Relaxed structures: Fm-3m SrS(100) on R-3c InF3(11-20)

5 cells of SrS(100) on 2 of InF3(11-20), with [001] along [1-10-1]; the film is strained by +0.8% and −4.9% in the plane and +0.9% along its normal. The learned potential PET-MAD placed the film on the substrate, for up to three pairs of terminations. DFT then relaxed up to 6 Å on each side of the interface, with the rest of the substrate held and the rest of the film rigid, and the same atoms of each slab alone.

The interface (96 F, 32 In, 30 S and 30 Sr atoms), relaxed in r2SCAN+rVV10:
188
Lattice="5.7461 0 0 2.5005 15.1379 0 0 0 51.2" pbc="T T F"
F 3.531 0.507 6.509
F 4.781 8.076 6.509
F 2.766 3.134 6.625
F 4.016 10.703 6.625
F 3.808 5.659 7.676
F 5.058 13.228 7.676
In 4.289 7.566 8.299
In 5.54 15.135 8.299
In 3.325 3.781 8.353
In 4.576 11.35 8.353
F 3.218 1.873 9.209
F 6.029 6.965 9.241
F 4.469 9.441 9.209
F 7.279 14.534 9.241
F 1.592 4.413 9.276
F 2.842 11.982 9.276
F 4.576 4.265 9.935
F 3.035 7.103 9.887
F 5.826 11.834 9.935
F 4.285 14.672 9.887
F 0.319 1.905 10.133
F 1.57 9.474 10.133
In 0.036 0.006 10.931
In 1.286 7.575 10.931
In 6.333 3.791 10.961
In 7.583 11.36 10.961
F 6.683 5.687 11.724
F 7.933 13.256 11.724
F 3.984 0.559 11.831
F 2.4 3.23 11.824
F 5.234 8.128 11.831
F 3.65 10.799 11.824
F 1.115 0.6 12.586
F 5.269 3.182 12.615
F 2.365 8.168 12.586
F 6.519 10.751 12.615
F 3.811 5.677 12.7
F 5.061 13.246 12.7
In 2.873 0 13.506
In 3.498 3.785 13.506
In 4.123 7.569 13.506
In 4.748 11.353 13.506
F 3.186 1.892 14.312
F 4.436 9.461 14.312
F 1.705 4.384 14.374
F 5.916 6.969 14.374
F 2.956 11.953 14.374
F 7.166 14.538 14.374
F 0.313 1.892 15.242
F 4.579 4.384 15.18
F 3.043 6.969 15.18
F 1.563 9.461 15.242
F 5.829 11.953 15.18
F 4.293 14.538 15.18
In 0 0 16.047
In 0.625 3.785 16.047
In 1.25 7.569 16.047
In 1.875 11.353 16.047
F 3.953 0.6 16.915
F 2.418 3.185 16.915
F 0.938 5.677 16.853
F 5.204 8.169 16.915
F 3.668 10.754 16.915
F 2.188 13.246 16.853
F 1.08 0.6 17.721
F 5.291 3.185 17.721
F 2.33 8.169 17.721
F 6.541 10.754 17.721
F 3.811 5.677 17.783
F 5.061 13.246 17.783
In 2.873 0 18.589
In 3.498 3.785 18.589
In 4.123 7.569 18.589
In 4.748 11.353 18.589
F 3.186 1.892 19.394
F 4.436 9.461 19.394
F 1.705 4.384 19.457
F 5.916 6.969 19.457
F 2.956 11.953 19.457
F 7.166 14.538 19.457
F 0.313 1.892 20.325
F 4.579 4.384 20.262
F 3.043 6.969 20.262
F 1.563 9.461 20.325
F 5.829 11.953 20.262
F 4.293 14.538 20.262
In 0 0 21.13
In 0.625 3.785 21.13
In 1.25 7.569 21.13
In 1.875 11.353 21.13
F 3.887 0.671 21.8
F 6.679 5.689 21.911
F 5.163 8.168 21.888
F 7.856 13.263 21.86
F 2.276 3.24 22.322
F 3.533 10.832 22.267
F 6.389 10.679 22.65
F 5.119 3.294 22.73
F 1.059 0.684 22.805
F 2.326 8.18 22.82
F 4.834 13.283 22.811
F 3.804 5.701 23.074
In 5.421 15.134 23.481
In 4.169 7.65 23.607
In 4.83 11.426 23.82
In 3.469 3.814 23.962
F 7.339 14.537 23.97
F 6.046 7.173 24.381
F 3.808 1.704 24.483
F 4.605 9.478 24.517
F 6.411 12.288 24.797
F 1.035 2.354 24.94
F 1.946 4.717 25.001
F 3.376 12.036 25.136
F 4.397 14.855 25.233
In 5.751 0.631 25.305
F 4.805 4.217 25.476
F 3.286 7.267 25.456
F 1.661 9.828 25.756
In 1.378 7.771 25.988
In 7.552 11.95 26.548
F 7.759 14.206 26.608
In 0.743 3.808 26.659
F 6.329 6.032 26.899
F 5.477 1.667 27.024
F 2.647 3.173 27.08
F 5.604 11.838 27.185
F 1.468 8.255 27.897
S 2.581 12.201 28.884
Sr 5.776 0.273 29.073
S 5.915 3.576 29.128
Sr 3.044 3.322 29.438
Sr 5.841 6.578 29.427
S 2.913 0.259 29.514
Sr 5.434 12.379 29.481
S 2.991 6.268 29.685
Sr 2.694 9.252 29.687
S 5.5 9.508 29.841
S 0.089 0.29 32.412
Sr 2.964 0.302 32.471
S 2.947 3.299 32.519
Sr 5.821 3.336 32.55
S 5.521 12.433 32.541
Sr 2.882 6.333 32.571
S 5.759 6.324 32.574
S 2.721 9.432 32.64
Sr 2.646 12.428 32.642
Sr 5.599 9.369 32.653
Sr 0.109 0.3 35.591
S 2.982 0.3 35.591
Sr 2.907 3.328 35.591
S 5.78 3.328 35.591
S 2.833 6.355 35.591
Sr 5.706 6.355 35.591
Sr 2.758 9.383 35.591
S 5.631 9.383 35.591
S 2.684 12.41 35.591
Sr 5.557 12.41 35.591
S 0.109 0.3 38.63
Sr 2.982 0.3 38.63
S 2.907 3.328 38.63
Sr 5.78 3.328 38.63
Sr 2.833 6.355 38.63
S 5.706 6.355 38.63
S 2.758 9.383 38.63
Sr 5.631 9.383 38.63
Sr 2.684 12.41 38.63
S 5.557 12.41 38.63
Sr 0.112 0.304 41.67
S 2.986 0.303 41.652
Sr 2.91 3.331 41.67
S 5.785 3.331 41.652
S 2.837 6.358 41.652
Sr 5.709 6.359 41.67
Sr 2.761 9.387 41.67
S 5.636 9.386 41.652
S 2.688 12.413 41.652
Sr 5.56 12.414 41.67
Sr 2.986 0.301 44.634
Sr 5.785 3.329 44.634
Sr 2.837 6.357 44.634
Sr 5.636 9.384 44.634
Sr 2.688 12.412 44.634
S 0.113 0.302 44.679
S 2.912 3.33 44.679
S 5.71 6.358 44.679
S 2.763 9.385 44.679
S 5.561 12.413 44.679

The strained slab of Fm-3m SrS(100) alone (30 S and 30 Sr atoms), relaxed in r2SCAN+rVV10:
60
Lattice="5.7461 0 0 2.5005 15.1379 0 0 0 28.8" pbc="T T F"
S 2.983 0.304 6.832
S 5.781 3.332 6.832
S 2.834 6.359 6.832
S 5.632 9.387 6.832
S 2.685 12.415 6.832
Sr 0.11 0.303 6.878
Sr 2.908 3.331 6.878
Sr 5.707 6.358 6.878
Sr 2.759 9.386 6.878
Sr 5.558 12.413 6.878
Sr 2.981 0.304 9.84
Sr 5.78 3.331 9.84
Sr 2.832 6.359 9.84
Sr 5.63 9.386 9.84
Sr 2.683 12.414 9.84
S 0.107 0.305 9.859
S 2.906 3.332 9.859
S 5.704 6.36 9.859
S 2.757 9.387 9.859
S 5.555 12.415 9.859
Sr 0.107 0.303 12.88
S 2.98 0.303 12.88
Sr 2.905 3.33 12.88
S 5.778 3.33 12.88
S 2.831 6.358 12.88
Sr 5.704 6.358 12.88
Sr 2.756 9.385 12.88
S 5.629 9.385 12.88
S 2.682 12.413 12.88
Sr 5.555 12.413 12.88
S 0.107 0.303 15.918
Sr 2.98 0.303 15.918
S 2.905 3.33 15.918
Sr 5.778 3.33 15.918
Sr 2.831 6.358 15.918
S 5.704 6.358 15.918
S 2.756 9.385 15.918
Sr 5.629 9.385 15.918
Sr 2.682 12.413 15.918
S 5.555 12.413 15.918
S 2.985 0.306 18.94
S 5.783 3.333 18.94
S 2.836 6.361 18.94
S 5.634 9.388 18.94
S 2.687 12.416 18.94
Sr 0.11 0.307 18.958
Sr 2.908 3.334 18.958
Sr 5.707 6.362 18.958
Sr 2.759 9.389 18.958
Sr 5.558 12.417 18.958
Sr 2.984 0.304 21.923
Sr 5.783 3.332 21.923
Sr 2.835 6.359 21.923
Sr 5.634 9.387 21.923
Sr 2.686 12.414 21.923
S 0.111 0.305 21.968
S 2.91 3.333 21.968
S 5.708 6.36 21.968
S 2.761 9.388 21.968
S 5.559 12.415 21.968
